Relaxed surfaces of CsAl2GaAs2Te2 (P42/mmc)

Miller indices refer to the conventional cell with roughly a = 4.1 Å, c = 27.0 Å. A slab's termination, or an adsorbate's site, needn't be the most stable one. Unless it was free, the lattice is the bulk crystal's, which may come from another functional.

A (001) slab (8 Al, 8 As, 4 Cs, 4 Ga and 8 Te atoms), relaxed in r2SCAN+rVV10:
32
Lattice="5.7658 0 0 0 5.7658 0 0 0 43.2387" pbc="T T F"
Cs 4.324 1.441 8.207
Te 1.441 1.441 10.333
Te 4.324 4.324 10.333
Al 0.02 2.903 11.956
Al 2.863 5.746 11.956
As 4.324 1.441 13.321
As 1.441 4.324 13.363
Ga 5.757 0.009 14.737
Ga 2.892 2.874 14.737
As 1.441 1.441 16.133
As 4.324 4.324 16.133
Al 0.002 2.885 17.516
Al 2.881 5.764 17.516
Te 4.324 1.441 19.139
Te 1.441 4.324 19.144
Cs 1.441 1.441 21.619
Cs 4.324 4.324 21.619
Te 4.324 1.441 24.095
Te 1.441 4.324 24.1
Al 2.885 0.002 25.722
Al 5.764 2.881 25.722
As 1.441 1.441 27.106
As 4.324 4.324 27.106
Ga 2.874 2.892 28.501
Ga 0.009 5.757 28.501
As 4.324 1.441 29.875
As 1.441 4.324 29.918
Al 2.903 0.02 31.283
Al 5.746 2.863 31.283
Te 1.441 1.441 32.906
Te 4.324 4.324 32.906
Cs 1.441 4.324 35.031

A (001) slab (16 Al, 16 As, 8 Cs, 8 Ga and 16 Te atoms), relaxed in r2SCAN+rVV10 with the first 34 atoms held:
64
Lattice="5.7658 0 0 0 5.7658 0 0 0 70.0973" pbc="T T F"
Cs 1.441 1.441 21.619
Cs 4.324 4.324 21.619
Te 4.324 1.441 24.01
Te 1.441 4.324 24.01
Al 2.883 0 25.605
Al 0 2.883 25.605
As 1.441 1.441 26.961
As 4.324 4.324 26.961
Ga 0 0 28.334
Ga 2.883 2.883 28.334
As 4.324 1.441 29.707
As 1.441 4.324 29.707
Al 2.883 0 31.063
Al 0 2.883 31.063
Te 1.441 1.441 32.657
Te 4.324 4.324 32.657
Cs 4.324 1.441 35.049
Cs 1.441 4.324 35.049
Te 1.441 1.441 37.44
Te 4.324 4.324 37.44
Al 2.883 0 39.034
Al 0 2.883 39.034
As 4.324 1.441 40.39
As 1.441 4.324 40.39
Ga 0 0 41.763
Ga 2.883 2.883 41.763
As 1.441 1.441 43.136
As 4.324 4.324 43.136
Al 2.883 0 44.492
Al 0 2.883 44.492
Te 4.324 1.441 46.087
Te 1.441 4.324 46.087
Cs 1.441 1.441 48.478
Cs 4.324 4.324 48.478
Cs 4.324 1.441 8.207
Te 1.441 1.441 10.333
Te 4.324 4.324 10.333
Al 0.02 2.903 11.956
Al 2.863 5.746 11.956
As 4.324 1.441 13.321
As 1.441 4.324 13.363
Ga 5.757 0.009 14.737
Ga 2.892 2.874 14.737
As 1.441 1.441 16.133
As 4.324 4.324 16.133
Al 0.002 2.885 17.516
Al 2.881 5.764 17.516
Te 4.324 1.441 19.139
Te 1.441 4.324 19.144
Te 4.324 1.441 50.953
Te 1.441 4.324 50.959
Al 2.885 0.002 52.581
Al 5.764 2.881 52.581
As 1.441 1.441 53.965
As 4.324 4.324 53.965
Ga 2.874 2.892 55.36
Ga 0.009 5.757 55.36
As 4.324 1.441 56.734
As 1.441 4.324 56.776
Al 2.903 0.02 58.141
Al 5.746 2.863 58.141
Te 1.441 1.441 59.765
Te 4.324 4.324 59.765
Cs 1.441 4.324 61.89
